Relaxed surfaces of Nb6Mn6Zn2Si3Ge (P-6)

Miller indices refer to the conventional cell with roughly a = 6.6 Å, c = 7.1 Å. A slab's termination, or an adsorbate's site, needn't be the most stable one. Unless it was free, the lattice is the bulk crystal's, which may come from another functional.

A (10-11) slab (3 Ge, 18 Mn, 18 Nb, 9 Si and 6 Zn atoms, net moment 46.8 μB), relaxed in r2SCAN with the first 18 atoms held:
54
Lattice="6.6236 0 0 3.3118 9.1617 0 0 0 27.452" pbc="T T F"
Ge 6.624 3.176 11.863
Nb 8.022 5.482 11.872
Nb 0.545 0.562 12.238
Zn 3.312 0.578 12.229
Mn 2.501 2.893 12.215
Mn 5.779 7.439 12.259
Nb 4.68 4.891 12.608
Si 3.312 7.158 12.608
Mn 4.982 1.961 13.376
Si 6.624 5.961 14.099
Nb 8.022 8.239 14.086
Mn 2.466 5.68 14.449
Mn 2.452 1.082 14.471
Zn 3.312 3.379 14.478
Nb 7.169 3.374 14.496
Si 6.624 0.782 14.845
Nb 4.68 7.648 14.822
Mn 5.002 4.764 15.589
Ge 3.271 6.774 7.25
Zn 6.872 4.123 7.441
Mn 5.77 6.502 7.709
Nb 4.667 9.014 7.651
Mn 5.801 1.913 7.871
Nb 3.926 4.166 7.937
Si 3.331 1.563 8.042
Nb 8.066 8.494 8.278
Mn 8.349 5.591 8.862
Nb 1.419 2.693 9.601
Si 6.607 0.407 9.714
Mn 5.804 4.539 9.792
Mn 2.471 0.093 9.95
Zn 6.599 6.893 10.006
Nb 3.862 6.969 10.045
Nb 4.651 2.068 10.402
Si 3.324 4.382 10.404
Mn 8.291 8.315 11.108
Nb 4.694 1.891 16.326
Ge 6.62 8.729 16.307
Nb 7.18 6.124 16.672
Zn 3.328 6.207 16.688
Mn 2.486 3.866 16.756
Mn 9.145 8.546 16.835
Si 6.621 3.552 17.01
Nb 1.389 1.275 17.113
Mn 5 7.55 17.985
Nb 4.792 4.684 18.444
Si 3.428 2.459 18.674
Nb 7.196 8.963 18.818
Mn 5.872 2.088 18.921
Mn 2.456 6.548 18.97
Nb 7.957 4.044 19.109
Zn 3.276 8.892 19.246
Si 6.644 6.334 19.376
Mn 1.711 1.296 19.966

A (11-22) slab (5 Ge, 30 Mn, 30 Nb, 15 Si and 10 Zn atoms, net moment 78.4 μB), relaxed in r2SCAN with the first 30 atoms held:
90
Lattice="9.7419 0 0 0 11.4724 0 0 0 25.7152" pbc="T T F"
Nb 5.237 3.332 10.817
Nb 5.217 8.124 10.839
Nb 0.392 9.068 10.841
Nb 0.372 2.387 10.863
Si 7.49 1.912 11.04
Si 2.619 3.824 11.04
Si 2.619 7.648 11.04
Ge 7.49 9.56 11.04
Zn 3.922 0 12.247
Mn 1.47 -0.001 12.279
Zn 8.807 5.736 12.261
Mn 6.355 5.764 12.264
Nb 3.545 5.753 12.642
Nb 8.442 0.017 12.666
Mn 5.823 1.433 12.838
Mn 0.943 4.273 12.848
Mn 0.942 7.2 12.849
Mn 5.79 10.012 12.874
Nb 2.986 9.068 13.245
Nb 2.965 2.387 13.267
Nb 7.882 3.332 13.269
Nb 7.862 8.124 13.291
Si 0.368 1.912 13.468
Ge 5.238 3.824 13.468
Si 5.238 7.648 13.468
Si 0.368 9.56 13.468
Mn 4.103 0.028 14.693
Zn 6.555 0 14.689
Zn 1.67 5.736 14.676
Mn 8.96 5.735 14.707
Zn 3.693 5.743 7.076
Zn 8.541 11.464 7.066
Mn 1.282 5.778 7.564
Mn 6.118 11.471 7.557
Mn 0.748 1.384 7.927
Mn 0.719 10.044 7.949
Mn 5.581 4.302 7.964
Mn 5.591 7.169 7.957
Nb 8.069 5.771 8.08
Nb 3.221 11.461 8.084
Si 4.857 1.975 8.445
Ge 9.732 3.737 8.351
Nb 7.476 2.308 8.503
Nb 2.658 3.422 8.505
Si 0 7.727 8.454
Nb 2.64 8.061 8.509
Nb 7.506 9.147 8.473
Si 4.871 9.49 8.46
Mn 8.487 0.028 9.653
Mn 3.609 5.736 9.679
Zn 6.062 5.735 9.89
Zn 1.198 11.468 9.895
Nb 5.774 0.022 10.244
Mn 3.18 1.452 10.342
Mn 8.053 4.285 10.349
Nb 0.924 5.746 10.259
Mn 8.069 7.157 10.331
Mn 3.186 10.021 10.35
Nb 1.249 0.018 15.099
Nb 6.147 5.752 15.124
Mn 8.463 1.434 15.347
Mn 3.606 7.14 15.35
Mn 8.465 10.039 15.346
Mn 3.574 4.302 15.376
Nb 5.616 2.382 15.677
Nb 0.738 3.337 15.652
Nb 0.713 8.119 15.653
Nb 5.637 9.069 15.654
Si 2.982 1.901 15.825
Si 7.859 3.838 15.824
Si 7.858 7.634 15.832
Ge 2.982 9.576 15.828
Mn 1.798 5.745 17.173
Mn 6.671 11.471 17.186
Zn 9.133 11.468 17.331
Nb 3.973 0.031 17.434
Zn 4.262 5.724 17.355
Nb 8.815 5.745 17.423
Mn 1.363 1.424 17.711
Mn 6.22 4.284 17.706
Mn 6.221 7.174 17.713
Mn 1.342 10.027 17.769
Nb 8.22 2.475 17.916
Nb 3.386 3.231 17.933
Nb 3.37 8.2 17.946
Nb 8.234 8.983 17.926
Si 5.634 1.93 18.343
Si 0.746 7.665 18.33
Si 5.618 9.535 18.322
Ge 0.748 3.806 18.425

A (0001) slab (2 Ge, 12 Mn, 12 Nb, 6 Si and 4 Zn atoms, net moment 32.5 μB), relaxed in r2SCAN with the first 18 atoms held:
36
Lattice="6.6236 0 0 -3.3118 5.7362 0 0 0 27.2716" pbc="T T F"
Zn 0 0 10.942
Nb 1.368 2.405 10.934
Nb -1.914 3.349 10.934
Nb 0.545 5.719 10.934
Mn -0.811 1.461 12.738
Ge 3.312 1.912 12.738
Si 0 3.824 12.738
Mn 2.452 4.304 12.738
Mn -1.641 5.708 12.738
Zn 0 0 14.534
Nb 1.368 2.405 14.541
Nb -1.914 3.349 14.541
Nb 0.545 5.719 14.541
Mn 1.69 0.001 16.31
Mn 5.778 1.463 16.31
Si 3.312 1.912 16.31
Si 0 3.824 16.31
Mn 2.468 4.272 16.31
Zn 0 0 7.013
Nb 3.939 0.005 7.622
Nb 1.346 2.322 7.622
Nb 4.65 3.409 7.622
Mn -0.827 1.434 9.032
Mn 2.483 4.303 9.032
Mn -1.656 5.735 9.032
Si 3.312 1.912 9.224
Si 0 3.824 9.205
Zn 0 0 18.135
Nb 1.384 2.403 18.069
Nb -1.923 3.336 18.069
Nb 0.539 5.733 18.069
Si 0 3.824 19.822
Mn -0.837 1.505 19.902
Ge 3.312 1.912 19.934
Mn 2.426 4.259 19.902
Mn -1.59 5.708 19.902

A (10-10) slab (2 Ge, 12 Mn, 12 Nb, 6 Si and 4 Zn atoms, net moment 32.4 μB), relaxed in r2SCAN with the first 14 atoms held:
36
Lattice="6.6236 0 0 0 7.1437 0 0 0 24.7927" pbc="T T F"
Nb 4.68 1.804 10.723
Nb 4.68 5.34 10.723
Ge 0 0 11.215
Si 0 3.572 11.215
Mn 2.501 0 11.666
Mn 2.466 3.572 11.664
Nb 0.545 1.804 13.144
Zn 3.312 1.796 13.127
Mn 5.002 3.572 13.126
Nb 0.545 5.34 13.144
Zn 3.312 5.348 13.127
Mn 4.982 0 13.155
Mn 2.452 0 14.56
Mn 2.468 3.572 14.591
Zn 0.045 1.793 7.134
Zn 0.045 5.351 7.134
Mn 1.808 0 7.45
Mn 1.813 3.572 7.453
Nb 3.859 1.784 7.605
Nb 3.859 5.36 7.605
Mn 5.772 0 8.702
Mn 5.796 3.572 8.737
Si 3.337 0 9.388
Si 3.342 3.572 9.381
Nb 1.387 1.804 9.74
Nb 1.387 5.34 9.74
Si 0 0 15.022
Si 6.62 3.572 15.02
Nb 4.714 1.795 15.543
Nb 4.714 5.349 15.543
Nb 1.395 1.798 16.36
Nb 1.395 5.346 16.36
Si 3.304 3.572 16.947
Ge 3.293 0 17.037
Mn 5.883 3.572 17.444
Mn 5.916 0 17.458

A (11-20) slab (4 Ge, 24 Mn, 24 Nb, 12 Si and 8 Zn atoms, net moment 65.4 μB), relaxed in r2SCAN with the first 28 atoms held:
72
Lattice="7.1437 0 0 0 11.4724 0 0 0 27.204" pbc="T T F"
Mn 0 1.433 11.786
Mn 3.572 1.464 11.801
Mn 0 10.012 11.834
Mn 3.572 10.009 11.799
Zn 1.796 0 12.645
Zn 5.348 0 12.645
Ge 0 3.824 12.645
Si 3.572 3.824 12.645
Si 0 7.648 12.645
Si 3.572 7.648 12.645
Nb 1.804 5.753 13.19
Nb 5.34 5.753 13.19
Nb 1.804 2.387 14.043
Nb 5.34 2.387 14.043
Nb 1.804 9.068 14.014
Nb 5.34 9.068 14.014
Mn 0 0.028 14.316
Mn 3.572 -0.001 14.335
Mn 0 4.276 15.146
Mn 3.572 4.273 15.111
Mn 0 7.169 15.097
Mn 3.572 7.2 15.113
Si 0 1.912 15.957
Si 3.572 1.912 15.957
Zn 1.796 5.736 15.957
Zn 5.348 5.736 15.957
Ge 0 9.56 15.957
Si 3.572 9.56 15.957
Nb 1.788 2.098 7.548
Nb 5.356 2.098 7.548
Nb 1.835 9.407 7.512
Nb 5.308 9.407 7.512
Mn 0 0.022 7.646
Mn 3.572 0.006 7.674
Mn 0 7.326 8.313
Mn 0 4.109 8.379
Mn 3.572 4.099 8.375
Mn 3.572 7.377 8.358
Zn 1.798 5.735 9.056
Zn 5.346 5.735 9.056
Si 0 1.847 9.398
Si 3.572 1.847 9.397
Ge 0 9.61 9.388
Si 3.572 9.627 9.407
Nb 1.802 0.016 9.943
Nb 5.341 0.016 9.943
Nb 1.803 3.341 10.675
Nb 5.34 3.341 10.675
Nb 1.804 8.112 10.707
Nb 5.34 8.112 10.707
Mn 3.572 5.734 10.901
Mn 0 5.761 10.877
Nb 1.803 0.017 16.561
Nb 5.34 0.017 16.561
Nb 1.792 3.332 17.326
Nb 5.351 3.332 17.326
Nb 1.808 8.126 17.349
Nb 5.336 8.126 17.349
Mn 0 5.717 17.625
Mn 3.572 5.739 17.624
Mn 0 1.433 18.415
Mn 3.572 1.466 18.418
Mn 3.572 10.023 18.42
Mn 0 10.013 18.479
Si 3.572 3.826 19.28
Si 0 7.625 19.271
Si 3.572 7.656 19.288
Ge 0 3.778 19.393
Zn 1.802 0.017 19.529
Zn 5.342 0.017 19.529
Nb 1.808 5.748 19.559
Nb 5.336 5.748 19.559

A (11-21) slab (4 Ge, 24 Mn, 24 Nb, 12 Si and 8 Zn atoms, net moment 63.1 μB), relaxed in r2SCAN with the first 25 atoms held:
72
Lattice="9.7419 0 0 2.9868 9.2728 0 0 0 26.7854" pbc="T T F"
Mn 6.374 2.836 11.148
Nb 10.085 7.368 11.62
Si 7.49 0.725 11.884
Mn 2.045 1.489 11.915
Ge 2.987 6.907 11.884
Nb 4.867 0.57 12.367
Nb 2.035 4.436 12.394
Zn 6.555 4.776 12.639
Mn 9.007 4.751 12.619
Mn 7.283 7.117 12.62
Nb 9.743 0.022 13.137
Si 10.109 2.633 13.386
Mn 4.654 3.425 13.399
Si 5.606 8.815 13.386
Nb 7.512 2.497 13.884
Nb 4.68 6.363 13.911
Zn 9.16 6.673 14.133
Mn 9.926 9.003 14.109
Mn 11.613 6.653 14.153
Nb 2.595 1.911 14.624
Ge 5.238 1.451 14.888
Si 2.987 4.541 14.888
Mn 7.284 5.305 14.919
Nb 10.105 4.387 15.371
Nb 7.273 8.252 15.398
Mn 7.311 5.372 7.548
Zn 11.289 8.237 7.895
Mn 9.201 1.403 8.114
Nb 9.723 4.249 8.103
Nb 6.975 7.962 8.111
Mn 4.132 8.279 8.128
Ge 7.413 3.037 8.654
Si 5.19 6.158 8.716
Mn 9.399 6.856 8.797
Nb 4.889 3.622 8.872
Nb 6.634 0.586 9.444
Nb 2.609 6.136 9.392
Zn 1.43 1.022 9.534
Mn 2.1 3.421 9.547
Mn 3.909 0.963 9.559
Nb 7.478 5.462 10.207
Mn 12.161 8.892 10.303
Si 10.11 5.035 10.443
Si 7.887 8.08 10.437
Nb 9.182 2.564 10.888
Nb 5.274 7.953 10.873
Mn 4.675 5.172 11.029
Zn 3.887 2.832 11.183
Zn 11.809 8.597 15.648
Mn 9.591 1.671 15.673
Mn 4.533 8.613 15.67
Nb 5.201 3.812 16.169
Si 7.817 3.364 16.32
Si 5.599 6.412 16.326
Mn 9.905 7.209 16.449
Nb 6.921 0.903 16.877
Nb 2.998 6.284 16.858
Mn 2.424 3.582 17.099
Mn 4.184 1.202 17.189
Zn 1.758 1.266 17.35
Nb 7.846 5.731 17.561
Si 8.211 8.361 17.949
Mn 12.556 9.148 17.927
Ge 10.492 5.215 18.045
Nb 9.416 2.782 18.187
Nb 5.588 8.114 18.193
Mn 6.701 3.164 18.607
Mn 5.113 5.436 18.625
Zn 4.138 3.089 18.895
Nb 10.642 7.772 18.932
Si 7.933 1.056 19.337
Si 3.449 7.229 19.313

A (20-21) slab (4 Ge, 24 Mn, 24 Nb, 12 Si and 8 Zn atoms, net moment 62.9 μB), relaxed in r2SCAN with the first 30 atoms held:
72
Lattice="6.6236 0 0 3.3118 15.396 0 0 0 26.7311" pbc="T T F"
Mn 2.466 1.723 11.356
Mn 5.779 9.399 11.411
Mn 8.294 13.248 11.409
Nb 8.022 7.414 11.609
Si 3.312 9.232 11.827
Nb 3.857 14.926 12.071
Zn 6.624 14.925 12.052
Ge 6.624 5.205 12.27
Nb 4.68 7.062 12.485
Mn 5.002 1.178 12.713
Mn 2.501 5.036 12.689
Mn 5.764 12.725 12.713
Nb 8.022 10.696 12.927
Si 3.312 12.546 13.158
Zn 3.312 2.826 13.376
Nb 7.169 2.812 13.389
Si 6.624 8.519 13.601
Nb 4.68 10.344 13.803
Mn 2.466 8.352 14.018
Mn 2.468 0.632 14.073
Mn 4.982 4.482 14.071
Nb 8.022 14.043 14.271
Si 6.624 0.465 14.488
Zn 3.312 6.159 14.714
Nb 7.169 6.16 14.733
Ge 6.624 11.834 14.932
Nb 4.68 13.691 15.147
Mn 2.452 3.958 15.374
Mn 5.002 7.807 15.375
Mn 9.125 11.666 15.351
Mn 1.682 3.368 7.574
Zn 6.609 5.217 7.77
Nb 3.875 4.906 8.32
Mn 5.853 2.937 8.77
Mn 1.822 6.633 8.793
Nb 1.295 0.891 9.137
Si 3.4 2.468 9.089
Zn 6.616 8.341 9.2
Ge 3.253 13.932 9.477
Nb 3.867 8.196 9.58
Nb 4.779 0.473 9.97
Mn 5.769 6.096 9.966
Mn 8.41 9.884 10.024
Mn 5.751 13.891 10
Nb 1.423 4.112 10.239
Si 3.342 5.902 10.597
Zn 6.608 11.555 10.551
Nb 3.86 11.623 10.834
Si 6.61 1.954 11.011
Nb 4.658 3.727 11.182
Nb 4.71 1.944 15.608
Si 6.628 3.779 15.785
Nb 7.188 9.417 16.003
Zn 3.331 9.473 16.037
Si 6.618 15.14 16.314
Nb 1.371 1.632 16.383
Mn 2.465 7.272 16.734
Mn 5.032 11.085 16.804
Mn 9.101 15.105 16.775
Nb 4.706 5.216 16.929
Si 6.619 7.047 17.073
Nb 7.254 12.702 17.25
Zn 3.44 12.912 17.514
Ge 3.297 3.008 17.668
Nb 1.42 4.913 17.683
Mn 5.927 2.905 18.065
Nb 4.778 8.481 18.134
Mn 2.455 10.575 18.068
Si 6.636 10.367 18.537
Nb 8.033 8.163 18.849
Si 3.341 6.408 18.931
Mn 5.904 5.941 19.239
